Relaxed structures from a DFT study of a single Cu adatom on Cu(110)

They can include metastable forms and reference structures, such as a clean host or a free molecule. Learned potentials proposed many of the starting structures, and made any amorphous part.

A clean slab (Cu84), relaxed in r2SCAN+rVV10 with the first 36 atoms held:
84
Lattice="10.0709 0 0 0 10.6818 0 0 0 23.1" pbc="T T F"
Cu 0 0 2
Cu 2.518 0 2
Cu 5.035 0 2
Cu 7.553 0 2
Cu 0 3.561 2
Cu 2.518 3.561 2
Cu 5.035 3.561 2
Cu 7.553 3.561 2
Cu 0 7.121 2
Cu 2.518 7.121 2
Cu 5.035 7.121 2
Cu 7.553 7.121 2
Cu 1.259 1.78 3.259
Cu 3.777 1.78 3.259
Cu 6.294 1.78 3.259
Cu 8.812 1.78 3.259
Cu 1.259 5.341 3.259
Cu 3.777 5.341 3.259
Cu 6.294 5.341 3.259
Cu 8.812 5.341 3.259
Cu 1.259 8.902 3.259
Cu 3.777 8.902 3.259
Cu 6.294 8.902 3.259
Cu 8.812 8.902 3.259
Cu 0 0 4.518
Cu 2.518 0 4.518
Cu 5.035 0 4.518
Cu 7.553 0 4.518
Cu 0 3.561 4.518
Cu 2.518 3.561 4.518
Cu 5.035 3.561 4.518
Cu 7.553 3.561 4.518
Cu 0 7.121 4.518
Cu 2.518 7.121 4.518
Cu 5.035 7.121 4.518
Cu 7.553 7.121 4.518
Cu 1.259 1.78 5.772
Cu 3.777 1.78 5.772
Cu 6.294 1.78 5.772
Cu 8.812 1.78 5.772
Cu 1.259 5.341 5.772
Cu 3.777 5.341 5.772
Cu 6.294 5.341 5.772
Cu 8.812 5.341 5.772
Cu 1.259 8.902 5.772
Cu 3.777 8.902 5.772
Cu 6.294 8.902 5.772
Cu 8.812 8.902 5.772
Cu 0 0 7.013
Cu 2.518 0 7.013
Cu 5.035 0 7.013
Cu 7.553 0 7.013
Cu 0 3.561 7.013
Cu 2.518 3.561 7.013
Cu 5.035 3.561 7.013
Cu 7.553 3.561 7.013
Cu 0 7.121 7.013
Cu 2.518 7.121 7.013
Cu 5.035 7.121 7.013
Cu 7.553 7.121 7.013
Cu 1.259 1.78 8.315
Cu 3.777 1.78 8.315
Cu 6.294 1.78 8.315
Cu 8.812 1.78 8.315
Cu 1.259 5.341 8.315
Cu 3.777 5.341 8.315
Cu 6.294 5.341 8.315
Cu 8.812 5.341 8.315
Cu 1.259 8.902 8.315
Cu 3.777 8.902 8.315
Cu 6.294 8.902 8.315
Cu 8.812 8.902 8.315
Cu 0 0 9.454
Cu 2.518 0 9.454
Cu 5.035 0 9.454
Cu 7.553 0 9.454
Cu 0 3.561 9.454
Cu 2.518 3.561 9.454
Cu 5.035 3.561 9.454
Cu 7.553 3.561 9.454
Cu 0 7.121 9.454
Cu 2.518 7.121 9.454
Cu 5.035 7.121 9.454
Cu 7.553 7.121 9.454

A clean slab (Cu84), relaxed in PBEsol with the first 36 atoms held:
84
Lattice="10.08 0 0 0 10.6914 0 0 0 23.1208" pbc="T T F"
Cu 0 0 2.002
Cu 2.52 0 2.002
Cu 5.04 0 2.002
Cu 7.56 0 2.002
Cu 0 3.564 2.002
Cu 2.52 3.564 2.002
Cu 5.04 3.564 2.002
Cu 7.56 3.564 2.002
Cu 0 7.128 2.002
Cu 2.52 7.128 2.002
Cu 5.04 7.128 2.002
Cu 7.56 7.128 2.002
Cu 1.26 1.782 3.262
Cu 3.78 1.782 3.262
Cu 6.3 1.782 3.262
Cu 8.82 1.782 3.262
Cu 1.26 5.346 3.262
Cu 3.78 5.346 3.262
Cu 6.3 5.346 3.262
Cu 8.82 5.346 3.262
Cu 1.26 8.909 3.262
Cu 3.78 8.909 3.262
Cu 6.3 8.909 3.262
Cu 8.82 8.909 3.262
Cu 0 0 4.522
Cu 2.52 0 4.522
Cu 5.04 0 4.522
Cu 7.56 0 4.522
Cu 0 3.564 4.522
Cu 2.52 3.564 4.522
Cu 5.04 3.564 4.522
Cu 7.56 3.564 4.522
Cu 0 7.128 4.522
Cu 2.52 7.128 4.522
Cu 5.04 7.128 4.522
Cu 7.56 7.128 4.522
Cu 1.26 1.782 5.778
Cu 3.78 1.782 5.778
Cu 6.3 1.782 5.778
Cu 8.82 1.782 5.778
Cu 1.26 5.346 5.778
Cu 3.78 5.346 5.778
Cu 6.3 5.346 5.778
Cu 8.82 5.346 5.778
Cu 1.26 8.909 5.778
Cu 3.78 8.909 5.778
Cu 6.3 8.909 5.778
Cu 8.82 8.909 5.778
Cu 0 0 7.019
Cu 2.52 0 7.019
Cu 5.04 0 7.019
Cu 7.56 0 7.019
Cu 0 3.564 7.019
Cu 2.52 3.564 7.019
Cu 5.04 3.564 7.019
Cu 7.56 3.564 7.019
Cu 0 7.128 7.019
Cu 2.52 7.128 7.019
Cu 5.04 7.128 7.019
Cu 7.56 7.128 7.019
Cu 1.26 1.782 8.322
Cu 3.78 1.782 8.322
Cu 6.3 1.782 8.322
Cu 8.82 1.782 8.322
Cu 1.26 5.346 8.322
Cu 3.78 5.346 8.322
Cu 6.3 5.346 8.322
Cu 8.82 5.346 8.322
Cu 1.26 8.909 8.322
Cu 3.78 8.909 8.322
Cu 6.3 8.909 8.322
Cu 8.82 8.909 8.322
Cu 0 0 9.456
Cu 2.52 0 9.456
Cu 5.04 0 9.456
Cu 7.56 0 9.456
Cu 0 3.564 9.456
Cu 2.52 3.564 9.456
Cu 5.04 3.564 9.456
Cu 7.56 3.564 9.456
Cu 0 7.128 9.456
Cu 2.52 7.128 9.456
Cu 5.04 7.128 9.456
Cu 7.56 7.128 9.456

A clean slab (Cu84), relaxed in RPBE with the first 36 atoms held:
84
Lattice="10.3891 0 0 0 11.0193 0 0 0 23.83" pbc="T T F"
Cu 0 0 2.063
Cu 2.597 0 2.063
Cu 5.195 0 2.063
Cu 7.792 0 2.063
Cu 0 3.673 2.063
Cu 2.597 3.673 2.063
Cu 5.195 3.673 2.063
Cu 7.792 3.673 2.063
Cu 0 7.346 2.063
Cu 2.597 7.346 2.063
Cu 5.195 7.346 2.063
Cu 7.792 7.346 2.063
Cu 1.299 1.837 3.362
Cu 3.896 1.837 3.362
Cu 6.493 1.837 3.362
Cu 9.091 1.837 3.362
Cu 1.299 5.51 3.362
Cu 3.896 5.51 3.362
Cu 6.493 5.51 3.362
Cu 9.091 5.51 3.362
Cu 1.299 9.183 3.362
Cu 3.896 9.183 3.362
Cu 6.493 9.183 3.362
Cu 9.091 9.183 3.362
Cu 0 0 4.66
Cu 2.597 0 4.66
Cu 5.195 0 4.66
Cu 7.792 0 4.66
Cu 0 3.673 4.66
Cu 2.597 3.673 4.66
Cu 5.195 3.673 4.66
Cu 7.792 3.673 4.66
Cu 0 7.346 4.66
Cu 2.597 7.346 4.66
Cu 5.195 7.346 4.66
Cu 7.792 7.346 4.66
Cu 1.299 1.837 5.956
Cu 3.896 1.837 5.956
Cu 6.493 1.837 5.956
Cu 9.091 1.837 5.956
Cu 1.299 5.51 5.956
Cu 3.896 5.51 5.956
Cu 6.493 5.51 5.956
Cu 9.091 5.51 5.956
Cu 1.299 9.183 5.956
Cu 3.896 9.183 5.956
Cu 6.493 9.183 5.956
Cu 9.091 9.183 5.956
Cu 0 0 7.236
Cu 2.597 0 7.236
Cu 5.195 0 7.236
Cu 7.792 0 7.236
Cu 0 3.673 7.236
Cu 2.597 3.673 7.236
Cu 5.195 3.673 7.236
Cu 7.792 3.673 7.236
Cu 0 7.346 7.236
Cu 2.597 7.346 7.236
Cu 5.195 7.346 7.236
Cu 7.792 7.346 7.236
Cu 1.299 1.837 8.582
Cu 3.896 1.837 8.582
Cu 6.493 1.837 8.582
Cu 9.091 1.837 8.582
Cu 1.299 5.51 8.582
Cu 3.896 5.51 8.582
Cu 6.493 5.51 8.582
Cu 9.091 5.51 8.582
Cu 1.299 9.183 8.582
Cu 3.896 9.183 8.582
Cu 6.493 9.183 8.582
Cu 9.091 9.183 8.582
Cu 0 0 9.75
Cu 2.597 0 9.75
Cu 5.195 0 9.75
Cu 7.792 0 9.75
Cu 0 3.673 9.75
Cu 2.597 3.673 9.75
Cu 5.195 3.673 9.75
Cu 7.792 3.673 9.75
Cu 0 7.346 9.75
Cu 2.597 7.346 9.75
Cu 5.195 7.346 9.75
Cu 7.792 7.346 9.75
